Relaxed structures from a DFT study of interstitial H near the interface of Si3N4 on the polar faces of GaN

They can include metastable forms and reference structures, such as a clean host or a free molecule. Learned potentials proposed many of the starting structures, and made any amorphous part.

A periodic cell (Ga75H22N146Si50, charge +1), relaxed in r2SCAN:
293
Lattice="11.4786 0 0 -0.4415 11.4701 0 -0.2932 -0.2245 23.9293" pbc="T T T"
H 7.269 10.295 0.018
N 10.168 1.232 0.452
N 0.026 6.632 0.533
N 7.007 1.986 0.747
N 9.187 4.406 0.687
N 1.691 0.437 0.829
N 3.842 2.717 0.836
N 0.771 3.57 0.839
N 6.118 4.995 0.766
N 3.062 5.782 0.844
N 2.171 8.863 0.826
N 10.544 9.639 0.779
N 4.307 11.1 0.778
N 8.304 7.365 0.92
N 5.267 8.087 0.892
N 7.424 10.413 1.007
Ga 8.752 2.493 1.277
Ga 9.241 10.971 1.328
Ga 6.536 0.286 1.435
Ga 0.413 1.679 1.37
Ga 5.692 3.167 1.417
Ga 10.965 4.88 1.432
Ga 4.736 6.287 1.443
Ga 1.786 7.036 1.359
Ga 10.135 7.849 1.353
Ga 0.846 10.189 1.388
Ga 3.373 0.902 1.462
Ga 2.592 4.096 1.471
Ga 7.85 5.576 1.459
Ga 3.918 9.348 1.495
Ga 6.999 8.625 1.564
N 0.36 1.746 3.338
N 8.798 2.507 3.27
N 10.97 4.836 3.341
N 1.695 7.093 3.342
N 10.108 7.851 3.308
N 9.225 10.942 3.298
N 6.538 0.209 3.384
N 3.476 0.954 3.404
N 5.66 3.263 3.362
N 2.575 4.01 3.406
N 7.876 5.554 3.371
N 4.814 6.323 3.391
N 3.913 9.371 3.409
N 0.818 10.129 3.357
N 7.004 8.619 3.462
Ga 1.685 0.453 3.997
Ga 10.098 1.239 3.999
Ga 7.015 1.999 3.973
Ga 3.903 2.739 4.032
Ga 0.808 3.512 4.005
Ga 9.213 4.274 3.986
Ga 6.105 5.034 4.024
Ga 3.021 5.813 3.996
Ga -0.048 6.609 4.02
Ga 8.353 7.342 4.019
Ga 2.124 8.867 4.022
Ga 10.536 9.651 3.98
Ga 7.458 10.435 4.007
Ga 5.231 8.093 4.065
Ga 4.349 11.165 4.055
N 7.01 1.991 5.932
N 9.217 4.279 5.931
N 10.531 9.651 5.935
N 1.69 0.461 5.962
N 10.096 1.228 5.955
N 3.905 2.748 5.976
N 0.812 3.514 5.954
N 6.117 5.036 5.958
N 3.023 5.81 5.95
N -0.063 6.587 5.96
N 8.345 7.348 5.954
N 5.229 8.1 5.992
N 2.132 8.879 5.966
N 7.455 10.42 5.954
N 4.347 11.164 5.994
Ga 6.562 0.211 6.604
Ga 3.449 0.969 6.624
Ga 0.383 1.735 6.629
Ga 8.766 2.497 6.59
Ga 5.675 3.248 6.597
Ga 2.579 4.027 6.605
Ga 10.982 4.793 6.593
Ga 7.886 5.557 6.566
Ga 4.786 6.304 6.603
Ga 1.714 7.091 6.598
Ga 10.105 7.882 6.603
Ga 7.006 8.63 6.578
Ga 3.896 9.376 6.613
Ga 0.811 10.155 6.625
Ga 9.218 10.915 6.612
N 8.761 2.5 8.539
N 5.669 3.24 8.544
N 10.994 4.793 8.542
N 7.882 5.568 8.499
N 4.79 6.291 8.546
N 1.719 7.092 8.536
N 10.111 7.908 8.549
N 6.999 8.63 8.518
N 3.894 9.36 8.55
N 6.55 0.197 8.56
N 3.448 0.97 8.576
N 0.392 1.73 8.598
N 2.579 4.021 8.559
N 0.819 10.153 8.593
N 9.217 10.912 8.568
Ga 9.207 4.304 9.13
Ga -0.052 6.604 9.139
Ga 8.337 7.358 9.121
Ga 5.236 8.086 9.14
Ga 10.088 1.23 9.197
Ga 6.995 1.981 9.19
Ga 3.9 2.753 9.218
Ga 0.835 3.517 9.243
Ga 6.131 5.021 9.158
Ga 3.015 5.803 9.199
Ga 2.136 8.862 9.224
Ga 7.446 10.399 9.187
Ga 4.32 11.144 9.176
Ga 1.71 0.446 9.287
Ga 10.548 9.683 9.284
N 8.347 7.379 11.035
N 10.066 1.244 11.136
N 9.199 4.341 11.052
N 6.143 4.987 11.106
N 3.007 5.803 11.143
N -0.058 6.637 11.057
N 5.247 8.048 11.076
N 4.279 11.095 11.111
N 6.995 1.96 11.157
N 3.899 2.759 11.173
N 0.829 3.529 11.239
N 2.147 8.834 11.18
N 7.433 10.394 11.154
N 1.723 0.432 11.273
N 10.557 9.745 11.316
Ga 6.48 0.153 11.711
Ga 8.775 2.564 11.697
Ga 10.961 4.869 11.65
Ga 7.872 5.625 11.713
Ga 4.798 6.252 11.702
Ga 10.094 7.9 11.729
Ga 7 8.588 11.701
Ga 3.934 9.283 11.749
Ga 5.672 3.22 11.774
Ga 1.677 7.051 11.813
Ga 3.498 0.968 11.86
Ga 0.352 1.714 11.854
Ga 2.604 4.054 11.92
Ga 9.129 11 11.864
Ga 0.93 10.105 12.008
H 0.204 1.521 13.392
N 6.099 -0.03 13.541
H 3.815 1.132 13.451
N 8.942 2.947 13.551
N 10.793 5.198 13.584
N 8.081 5.775 13.63
N 5.011 6.095 13.6
N 9.999 7.82 13.628
N 6.983 8.28 13.593
N 1.404 7.12 13.737
N 4.059 8.674 13.743
N 2.952 4.264 13.797
N 9.021 -0.013 13.932
N 5.579 3.129 13.86
H -0.014 4.533 13.998
N 1.567 9.81 13.96
H 6.551 3.372 14.089
Si 9.147 4.57 14.076
Si 8.402 7.417 14.142
H 4.266 9.613 14.12
Si 5.496 7.603 14.189
Si 4.559 4.639 14.349
Si -0.216 6.834 14.257
H 0.44 2.652 14.439
Si 2.383 8.33 14.475
H 9.319 10.958 14.478
Si 5.575 1.309 14.551
Si 6.955 11.161 14.613
Si 8.822 1.705 14.707
N 0.548 3.386 15.146
N 7.24 1.36 15.27
Si 2.172 3.89 15.258
Si 0.889 10.588 15.251
N 1.51 0.796 15.505
N 9.201 4.326 15.745
N 10.664 10.631 15.683
N 3.361 2.722 15.849
N 4.646 0.438 15.9
N 10.083 1.827 15.912
N 5.693 7.633 15.904
N 8.471 7.854 15.853
N 6.586 10.159 15.926
N -0.382 6.786 16.012
N 4.71 4.814 16.086
Si 10.609 3.45 16.16
N 2.799 8.033 16.169
Si -0.114 0.795 16.276
Si 3.012 1.158 16.276
H 9.056 5.123 16.35
N 1.951 5.239 16.394
Si 7.037 8.573 16.435
Si 9.812 7.586 16.886
Si 4.372 7.916 16.891
N 1.289 10.025 16.9
Si 5.263 10.844 16.904
Si 4.533 3.322 16.974
H 6.41 2.036 17.05
Si 0.5 5.743 17.144
Si 3.447 5.376 17.192
Si -0.363 10.192 17.301
N 4.249 9.56 17.537
N 11.07 4.197 17.605
Si 2.509 9.156 17.598
N 5.695 2.343 17.719
H 6.802 6.056 17.814
N 2.59 1.335 17.928
N 10.307 8.907 17.946
N -0.153 0.308 18.007
N 9.401 6.434 18.078
N 4.061 6.683 18.092
N 6.855 0.097 18.167
N 3.497 3.988 18.201
N 7.09 8.742 18.155
H 2.042 0.595 18.339
H 8.782 2.109 18.559
N 0.603 6.725 18.593
Si 7.926 6.002 18.76
Si 2.653 2.72 18.925
Si 7.371 10.338 18.877
Si 10.06 3.868 19.03
Si 5.91 1.238 19.13
N 9.626 2.191 19.125
N 8.335 4.416 19.278
N 2.103 8.836 19.339
Si 10.355 0.672 19.419
Si 10.56 6.5 19.366
N 8.972 10.657 19.516
Si 10.108 9.284 19.645
Si 6.494 8.106 19.716
Si 4.255 6.279 19.804
N 4.969 -0.073 19.946
Si 1.599 7.256 19.941
N 1.272 3.015 19.953
N 3.771 2.297 20.139
N 10.899 4.961 20.074
N 5.429 4.882 20.153
N 7.485 6.823 20.245
Si 7.052 4.018 20.286
N 2.563 5.848 20.276
N 9.887 7.755 20.317
N 4.889 7.902 20.278
N 6.632 9.736 20.315
N 6.372 2.453 20.359
N 2.133 0.305 20.512
Si 1.101 4.638 20.602
N -0.033 9.871 20.609
Si 1.711 10.051 20.584
Si 4.863 3.357 20.747
Si 3.765 0.729 20.794
Si 4.774 9.729 20.802
Si 1.122 1.588 21.047
N 10.982 0.925 21.138
H -0.393 10.682 21.127
Si 8.68 7.359 21.458
H 0.16 8.226 21.524
N 0.689 7.354 21.561
N 3.136 9.874 21.676
Si 7.252 10.072 21.914
N 8.372 0.257 22.181
N 7.361 4.097 22.191
N 0.761 4.82 22.314
N 8.182 8.714 22.321
H 7.217 3.091 22.387
N 4.499 3.645 22.409
N 9.516 5.998 22.356
N 5.526 10.138 22.402
N 4.089 0.94 22.467
Si 9.821 1.226 22.515
N 1.677 2.294 22.531
N 10.136 3.014 22.528
H 5.642 6.127 22.492
H 7.611 0.726 22.69
Si -0.164 6.232 22.651
Si 9.048 4.38 22.864
Si 5.702 4.742 22.978
Si 4.051 10.823 22.96
Si 3.412 2.387 23.051
Si 0.396 3.345 23.051
H 1.936 8.64 23.733
H 10.185 9.402 23.688
H 7.957 7.314 23.841
H 5.007 7.924 23.802

A periodic cell (Ga75H22N146Si50, charge +1), relaxed in r2SCAN:
293
Lattice="11.4786 0 0 -0.4415 11.4701 0 -0.2932 -0.2245 23.9293" pbc="T T T"
H 7.265 10.307 0.017
N 10.155 1.241 0.442
N 0.042 6.635 0.545
N 6.97 1.991 0.746
N 9.188 4.416 0.686
N 1.69 0.444 0.829
N 3.821 2.715 0.843
N 0.761 3.572 0.834
N 6.156 5.006 0.769
N 3.073 5.776 0.836
N 2.173 8.862 0.829
N 10.544 9.647 0.779
N 4.299 11.091 0.781
N 8.314 7.374 0.927
N 5.272 8.088 0.891
N 7.419 10.421 1.007
Ga 8.729 2.51 1.249
Ga 9.237 10.979 1.323
Ga 6.527 0.288 1.438
Ga 0.401 1.683 1.367
Ga 5.688 3.191 1.437
Ga 10.956 4.885 1.429
Ga 4.754 6.279 1.425
Ga 1.796 7.032 1.363
Ga 10.146 7.853 1.354
Ga 0.846 10.191 1.385
Ga 3.368 0.886 1.49
Ga 2.575 4.103 1.476
Ga 7.872 5.585 1.481
Ga 3.92 9.339 1.502
Ga 7.005 8.63 1.563
N 0.357 1.748 3.336
N 8.789 2.512 3.257
N 10.97 4.839 3.342
N 1.7 7.094 3.344
N 10.113 7.856 3.311
N 9.223 10.946 3.296
N 6.534 0.212 3.387
N 3.475 0.955 3.418
N 5.653 3.271 3.371
N 2.571 4.013 3.408
N 7.88 5.561 3.389
N 4.816 6.325 3.384
N 3.913 9.372 3.414
N 0.82 10.133 3.356
N 7.005 8.623 3.463
Ga 1.678 0.455 4.003
Ga 10.09 1.245 3.992
Ga 7.013 2.003 3.973
Ga 3.898 2.744 4.04
Ga 0.804 3.516 4.006
Ga 9.213 4.273 3.988
Ga 6.106 5.044 4.03
Ga 3.027 5.816 3.997
Ga -0.046 6.61 4.02
Ga 8.358 7.35 4.025
Ga 2.123 8.869 4.024
Ga 10.536 9.656 3.98
Ga 7.458 10.439 4.007
Ga 5.234 8.093 4.064
Ga 4.351 11.163 4.063
N 7.008 1.995 5.932
N 9.217 4.28 5.933
N 10.532 9.656 5.935
N 1.688 0.464 5.965
N 10.094 1.232 5.952
N 3.904 2.751 5.981
N 0.812 3.516 5.955
N 6.117 5.04 5.963
N 3.024 5.812 5.952
N -0.062 6.589 5.962
N 8.347 7.353 5.96
N 5.229 8.102 5.992
N 2.131 8.882 5.969
N 7.455 10.424 5.955
N 4.346 11.167 6
Ga 6.562 0.215 6.606
Ga 3.448 0.972 6.628
Ga 0.38 1.738 6.631
Ga 8.766 2.499 6.592
Ga 5.675 3.252 6.6
Ga 2.578 4.031 6.609
Ga 10.982 4.796 6.595
Ga 7.888 5.561 6.568
Ga 4.787 6.307 6.607
Ga 1.714 7.093 6.6
Ga 10.107 7.886 6.605
Ga 7.007 8.633 6.581
Ga 3.896 9.377 6.616
Ga 0.811 10.157 6.628
Ga 9.218 10.919 6.611
N 8.761 2.502 8.54
N 5.669 3.243 8.546
N 10.995 4.796 8.544
N 7.883 5.571 8.501
N 4.791 6.294 8.549
N 1.72 7.095 8.538
N 6.999 8.633 8.52
N 6.55 0.2 8.562
N 3.448 0.973 8.579
N 0.391 1.733 8.6
N 2.579 4.024 8.562
N 10.113 7.911 8.551
N 3.894 9.362 8.552
N 0.82 10.156 8.596
N 9.218 10.915 8.569
Ga 9.207 4.306 9.131
Ga -0.052 6.607 9.142
Ga 8.338 7.36 9.123
Ga 5.237 8.088 9.143
Ga 10.088 1.233 9.199
Ga 6.996 1.984 9.192
Ga 3.9 2.757 9.221
Ga 0.835 3.52 9.246
Ga 6.132 5.024 9.16
Ga 3.015 5.806 9.203
Ga 2.136 8.865 9.227
Ga 7.447 10.402 9.189
Ga 4.32 11.146 9.177
Ga 1.71 0.449 9.29
Ga 10.548 9.686 9.286
N 8.348 7.381 11.037
N 10.067 1.246 11.138
N 9.2 4.343 11.054
N 6.144 4.989 11.108
N 3.007 5.805 11.147
N -0.057 6.639 11.06
N 5.248 8.05 11.079
N 4.279 11.097 11.113
N 6.995 1.963 11.159
N 3.899 2.762 11.176
N 0.829 3.531 11.243
N 2.148 8.837 11.182
N 7.434 10.396 11.155
N 1.725 0.435 11.277
N 10.558 9.748 11.318
Ga 6.481 0.155 11.711
Ga 8.776 2.567 11.699
Ga 10.962 4.871 11.653
Ga 7.874 5.627 11.714
Ga 4.799 6.254 11.705
Ga 10.095 7.902 11.731
Ga 7 8.591 11.704
Ga 5.673 3.223 11.776
Ga 1.678 7.054 11.816
Ga 3.934 9.285 11.751
Ga 3.5 0.97 11.861
Ga 0.352 1.716 11.858
Ga 2.604 4.056 11.925
Ga 9.13 11.003 11.867
Ga 0.931 10.108 12.01
H 0.205 1.521 13.396
N 6.1 -0.029 13.54
H 3.824 1.137 13.454
N 8.942 2.948 13.553
N 10.793 5.199 13.586
N 8.082 5.776 13.631
N 5.011 6.096 13.602
N 10 7.821 13.63
N 6.983 8.28 13.594
N 1.404 7.124 13.741
N 4.059 8.676 13.746
N 2.952 4.266 13.803
N 9.022 -0.011 13.933
N 5.579 3.131 13.863
H -0.013 4.535 14
N 1.57 9.815 13.962
H 6.55 3.373 14.093
Si 9.148 4.571 14.079
Si 8.402 7.417 14.143
H 4.267 9.615 14.123
Si 5.495 7.604 14.191
Si -0.216 6.835 14.261
H 0.441 2.658 14.446
Si 4.559 4.641 14.353
Si 5.573 1.309 14.547
Si 2.385 8.333 14.479
H 9.32 10.961 14.479
Si 6.955 11.162 14.612
Si 8.822 1.707 14.708
N 0.549 3.391 15.153
N 7.239 1.36 15.27
Si 2.173 3.893 15.266
Si 0.893 10.595 15.252
N 1.516 0.802 15.515
N 9.199 4.327 15.748
N 10.668 10.638 15.68
N 4.646 0.436 15.9
N 10.084 1.83 15.913
N 3.363 2.724 15.855
N 5.692 7.632 15.907
N 8.471 7.853 15.853
N 6.584 10.156 15.921
N -0.381 6.785 16.014
N 4.713 4.816 16.09
Si 10.607 3.454 16.166
N 2.802 8.034 16.173
Si -0.112 0.8 16.278
Si 3.018 1.161 16.284
H 9.049 5.123 16.354
N 1.956 5.236 16.408
Si 7.037 8.572 16.435
Si 9.81 7.583 16.888
Si 4.374 7.916 16.898
N 1.291 10.029 16.899
Si 5.264 10.842 16.9
H 6.413 2.032 17.031
Si 4.541 3.322 16.974
Si 0.501 5.744 17.149
Si 3.454 5.376 17.202
Si -0.362 10.194 17.298
N 4.25 9.563 17.542
N 11.069 4.201 17.61
Si 2.509 9.157 17.596
N 5.703 2.337 17.707
H 6.8 6.037 17.833
N 2.611 1.338 17.945
N 10.307 8.909 17.94
N -0.15 0.311 18.006
N 9.395 6.434 18.08
N 4.063 6.684 18.102
N 6.873 0.094 18.155
N 3.514 3.984 18.211
N 7.087 8.743 18.153
H 2.05 0.601 18.347
H 8.769 2.126 18.571
N 0.603 6.731 18.594
Si 7.926 5.994 18.778
Si 2.651 2.729 18.935
Si 7.378 10.334 18.872
Si 10.059 3.874 19.039
Si 5.96 1.244 19.115
N 9.624 2.195 19.118
N 8.351 4.425 19.319
N 2.102 8.839 19.334
Si 10.348 0.675 19.411
Si 10.558 6.505 19.366
N 8.974 10.657 19.509
Si 10.11 9.287 19.64
Si 6.496 8.11 19.718
Si 4.253 6.284 19.82
N 4.984 -0.033 19.947
N 1.254 3.019 19.945
Si 1.596 7.261 19.944
N 10.905 4.97 20.076
N 3.726 2.34 20.207
N 5.403 4.909 20.208
N 7.492 6.842 20.248
N 6.406 2.478 20.33
N 2.557 5.849 20.28
N 9.895 7.763 20.316
N 4.888 7.914 20.279
N 6.628 9.745 20.311
Si 7.133 4.051 20.428
N 2.13 0.311 20.506
Si 1.094 4.646 20.602
N -0.034 9.88 20.602
Si 1.708 10.053 20.575
Si 4.923 3.344 20.668
Si 3.76 0.739 20.79
Si 4.779 9.735 20.795
Si 1.103 1.589 21.026
N 10.971 0.931 21.131
H -0.396 10.688 21.121
Si 8.694 7.366 21.468
H 0.163 8.232 21.525
N 0.705 7.368 21.566
N 3.136 9.874 21.66
Si 7.254 10.084 21.911
N 8.358 0.275 22.156
N 7.387 4.318 22.169
N 0.77 4.825 22.317
N 8.19 8.733 22.318
N 9.555 6.031 22.368
N 5.523 10.144 22.398
N 4.052 0.91 22.48
Si 9.798 1.25 22.503
N 1.643 2.296 22.525
N 10.117 3.033 22.518
N 4.769 3.414 22.474
H 5.38 6.088 22.531
H 7.576 0.783 22.587
H 5.422 2.641 22.724
Si -0.154 6.244 22.656
Si 8.996 4.407 22.846
Si 0.356 3.361 23.047
Si 5.875 4.777 22.967
Si 4.039 10.795 22.963
Si 3.311 2.301 23.086
H 1.937 8.634 23.736
H 10.181 9.407 23.687
H 7.97 7.31 23.846
H 5.013 7.929 23.801

A periodic cell (Ga75H22N146Si50, net moment 1 μB), relaxed in r2SCAN:
293
Lattice="11.4786 0 0 -0.4415 11.4701 0 -0.2932 -0.2245 23.9293" pbc="T T T"
H 7.214 10.281 0.011
N 10.153 1.209 0.408
N 0.031 6.628 0.534
N 9.175 4.402 0.675
N 1.681 0.422 0.816
N 6.965 1.966 0.796
N 3.821 2.711 0.834
N 0.749 3.56 0.825
N 6.125 4.977 0.758
N 3.051 5.771 0.849
N 2.157 8.852 0.821
N 10.531 9.628 0.775
N 4.289 11.085 0.774
N 8.296 7.352 0.917
N 5.255 8.077 0.885
N 7.404 10.4 0.996
Ga 0.399 1.665 1.347
Ga 8.815 2.505 1.262
Ga 10.131 7.833 1.349
Ga 9.228 10.959 1.318
Ga 5.616 3.226 1.444
Ga 10.949 4.881 1.419
Ga 4.736 6.269 1.418
Ga 1.776 7.025 1.365
Ga 0.831 10.176 1.384
Ga 6.488 0.199 1.48
Ga 3.353 0.895 1.461
Ga 2.558 4.091 1.466
Ga 7.843 5.561 1.463
Ga 3.898 9.325 1.492
Ga 6.99 8.602 1.559
N 8.766 2.497 3.242
N 0.343 1.736 3.323
N 10.957 4.826 3.336
N 1.685 7.085 3.346
N 10.097 7.842 3.307
N 9.208 10.932 3.291
N 6.522 0.207 3.393
N 3.462 0.945 3.402
N 5.65 3.25 3.363
N 2.56 3.999 3.402
N 7.864 5.549 3.377
N 4.805 6.312 3.381
N 3.901 9.362 3.407
N 0.806 10.12 3.354
N 6.99 8.613 3.458
Ga 1.666 0.445 3.994
Ga 10.08 1.23 3.987
Ga 7.004 1.995 3.994
Ga 3.882 2.729 4.038
Ga 0.79 3.503 4.001
Ga 9.2 4.266 3.983
Ga 6.096 5.034 4.029
Ga 3.013 5.804 3.992
Ga -0.061 6.597 4.017
Ga 8.345 7.336 4.021
Ga 2.11 8.858 4.024
Ga 10.523 9.641 3.979
Ga 7.452 10.422 4.015
Ga 5.219 8.08 4.062
Ga 4.325 11.153 4.064
N 10.084 1.223 5.948
N 6.998 1.984 5.942
N 9.206 4.269 5.93
N 3.015 5.802 5.95
N 10.522 9.645 5.936
N 1.68 0.455 5.961
N 3.896 2.741 5.979
N 0.803 3.505 5.953
N 6.106 5.028 5.962
N -0.073 6.579 5.961
N 8.335 7.341 5.958
N 5.219 8.093 5.992
N 2.123 8.873 5.969
N 7.444 10.413 5.959
N 4.336 11.158 5.999
Ga 6.551 0.203 6.612
Ga 3.437 0.963 6.629
Ga 0.371 1.728 6.628
Ga 8.759 2.49 6.594
Ga 5.663 3.244 6.606
Ga 2.567 4.021 6.607
Ga 10.973 4.785 6.593
Ga 7.878 5.55 6.569
Ga 4.775 6.298 6.606
Ga 1.704 7.083 6.598
Ga 10.097 7.875 6.604
Ga 6.997 8.621 6.582
Ga 3.886 9.367 6.617
Ga 0.801 10.149 6.627
Ga 9.21 10.91 6.612
N 8.753 2.496 8.543
N 10.987 4.789 8.545
N 7.874 5.564 8.504
N 1.712 7.088 8.538
N 6.991 8.626 8.524
N 6.541 0.193 8.568
N 3.44 0.967 8.582
N 0.384 1.726 8.601
N 5.66 3.237 8.552
N 2.572 4.018 8.564
N 4.783 6.288 8.55
N 10.104 7.903 8.552
N 3.887 9.357 8.555
N 0.813 10.15 8.598
N 9.209 10.909 8.572
Ga 9.2 4.3 9.132
Ga -0.059 6.6 9.141
Ga 8.331 7.354 9.124
Ga 5.23 8.082 9.145
Ga 10.082 1.226 9.201
Ga 6.988 1.978 9.195
Ga 3.891 2.75 9.224
Ga 0.827 3.513 9.246
Ga 6.124 5.018 9.162
Ga 3.008 5.8 9.203
Ga 2.128 8.858 9.227
Ga 7.441 10.396 9.192
Ga 4.312 11.14 9.182
Ga 1.702 0.443 9.293
Ga 10.541 9.678 9.286
N 8.343 7.376 11.04
N 10.062 1.242 11.142
N 9.195 4.34 11.056
N 6.139 4.986 11.112
N 3.003 5.801 11.149
N -0.061 6.634 11.062
N 5.244 8.047 11.081
N 4.274 11.093 11.119
N 6.991 1.959 11.163
N 3.894 2.758 11.18
N 0.825 3.527 11.245
N 2.144 8.831 11.184
N 7.43 10.393 11.159
N 1.721 0.432 11.283
N 10.555 9.743 11.321
Ga 6.476 0.151 11.715
Ga 8.771 2.564 11.7
Ga 10.957 4.867 11.654
Ga 7.869 5.623 11.718
Ga 4.795 6.252 11.705
Ga 10.091 7.899 11.733
Ga 6.998 8.587 11.705
Ga 5.668 3.22 11.777
Ga 1.673 7.05 11.818
Ga 3.93 9.281 11.753
Ga 3.495 0.967 11.869
Ga 0.347 1.713 11.86
Ga 2.6 4.053 11.926
Ga 9.127 10.998 11.87
Ga 0.927 10.103 12.011
H 0.197 1.532 13.399
N 6.1 -0.024 13.546
H 3.827 1.141 13.462
N 8.941 2.95 13.554
N 10.791 5.198 13.589
N 8.079 5.775 13.637
N 5.011 6.1 13.602
N 9.998 7.818 13.633
N 6.984 8.28 13.597
N 1.402 7.121 13.745
N 4.06 8.674 13.749
N 2.95 4.271 13.802
N 9.02 -0.007 13.94
N 5.578 3.135 13.864
H -0.016 4.534 14.003
N 1.577 9.809 13.961
H 6.55 3.378 14.091
Si 9.146 4.571 14.083
Si 8.401 7.417 14.149
H 4.264 9.613 14.125
Si 5.497 7.605 14.195
Si -0.219 6.833 14.265
H 0.443 2.661 14.448
Si 4.558 4.645 14.351
Si 2.386 8.329 14.482
H 9.319 10.964 14.483
Si 5.572 1.315 14.553
Si 6.954 11.17 14.619
Si 8.823 1.71 14.711
N 0.551 3.393 15.157
Si 0.9 10.594 15.247
N 7.239 1.369 15.272
Si 2.175 3.899 15.267
N 1.523 0.802 15.498
N 10.674 10.639 15.669
N 9.199 4.325 15.752
N 4.649 0.446 15.904
N 10.089 1.832 15.91
N 3.369 2.732 15.851
N 5.695 7.64 15.908
N 8.47 7.854 15.859
N 6.588 10.166 15.929
N -0.386 6.783 16.017
N 4.713 4.828 16.084
Si 10.61 3.455 16.172
N 2.805 8.032 16.175
Si -0.103 0.802 16.265
Si 3.02 1.169 16.277
H 9.044 5.118 16.359
N 1.954 5.246 16.402
Si 7.039 8.581 16.439
Si 9.807 7.58 16.896
Si 4.378 7.921 16.902
N 1.293 10.028 16.893
Si 5.267 10.855 16.911
Si 4.544 3.337 16.974
H 6.421 2.05 17.055
Si 3.453 5.388 17.198
Si 0.501 5.746 17.153
Si -0.36 10.196 17.289
N 4.25 9.569 17.534
N 11.07 4.205 17.613
Si 2.512 9.162 17.597
N 5.703 2.359 17.718
N 2.594 1.345 17.927
H 6.807 6.048 17.852
N 10.312 8.911 17.935
N -0.139 0.316 17.989
N 9.397 6.435 18.095
N 4.071 6.689 18.102
N 6.852 0.114 18.167
N 3.509 3.998 18.199
N 7.088 8.759 18.155
H 2.034 0.612 18.333
H 8.778 2.131 18.556
N 0.608 6.739 18.592
Si 7.928 5.995 18.802
Si 2.68 2.728 18.927
Si 7.375 10.355 18.87
Si 10.059 3.884 19.048
Si 5.91 1.266 19.136
N 9.631 2.2 19.109
N 8.353 4.426 19.338
N 2.109 8.847 19.334
Si 10.367 0.685 19.398
Si 10.568 6.51 19.377
N 8.982 10.671 19.479
Si 10.111 9.297 19.634
Si 6.506 8.126 19.72
Si 4.279 6.27 19.82
Si 1.609 7.265 19.939
N 4.982 -0.073 19.951
N 1.312 3.031 19.957
N 3.827 2.29 20.112
N 10.926 4.971 20.076
N 5.436 4.886 20.172
N 2.572 5.857 20.274
N 7.499 6.863 20.26
N 9.9 7.775 20.319
N 4.898 7.917 20.274
N 6.641 9.759 20.316
N 6.417 2.447 20.385
Si 7.117 4.032 20.433
N 2.15 0.318 20.509
Si 1.127 4.652 20.607
N -0.03 9.893 20.59
Si 1.713 10.062 20.575
Si 3.781 0.733 20.793
Si 4.902 3.354 20.759
Si 4.778 9.728 20.796
Si 1.133 1.601 21.036
N 10.995 0.952 21.104
H -0.389 10.707 21.105
Si 8.697 7.389 21.475
H 0.166 8.23 21.517
N 0.706 7.365 21.556
H 7.635 0.937 21.662
N 3.131 9.871 21.672
Si 7.251 10.106 21.919
N 8.347 0.322 22.08
N 7.357 4.283 22.179
N 0.773 4.826 22.316
N 8.209 8.77 22.326
N 4.526 3.62 22.419
N 9.542 6.032 22.36
N 5.52 10.141 22.401
N 4.094 0.939 22.475
Si 9.806 1.26 22.474
N 1.674 2.299 22.527
N 10.113 3.036 22.507
H 5.491 6.127 22.557
Si -0.161 6.238 22.646
Si 8.969 4.402 22.829
Si 5.78 4.731 22.936
Si 3.411 2.4 23.041
Si 0.375 3.35 23.034
Si 4.033 10.809 22.951
H 6.596 1.693 23.706
H 1.92 8.623 23.728
H 10.169 9.391 23.683
H 7.948 7.278 23.836
H 4.997 7.907 23.794
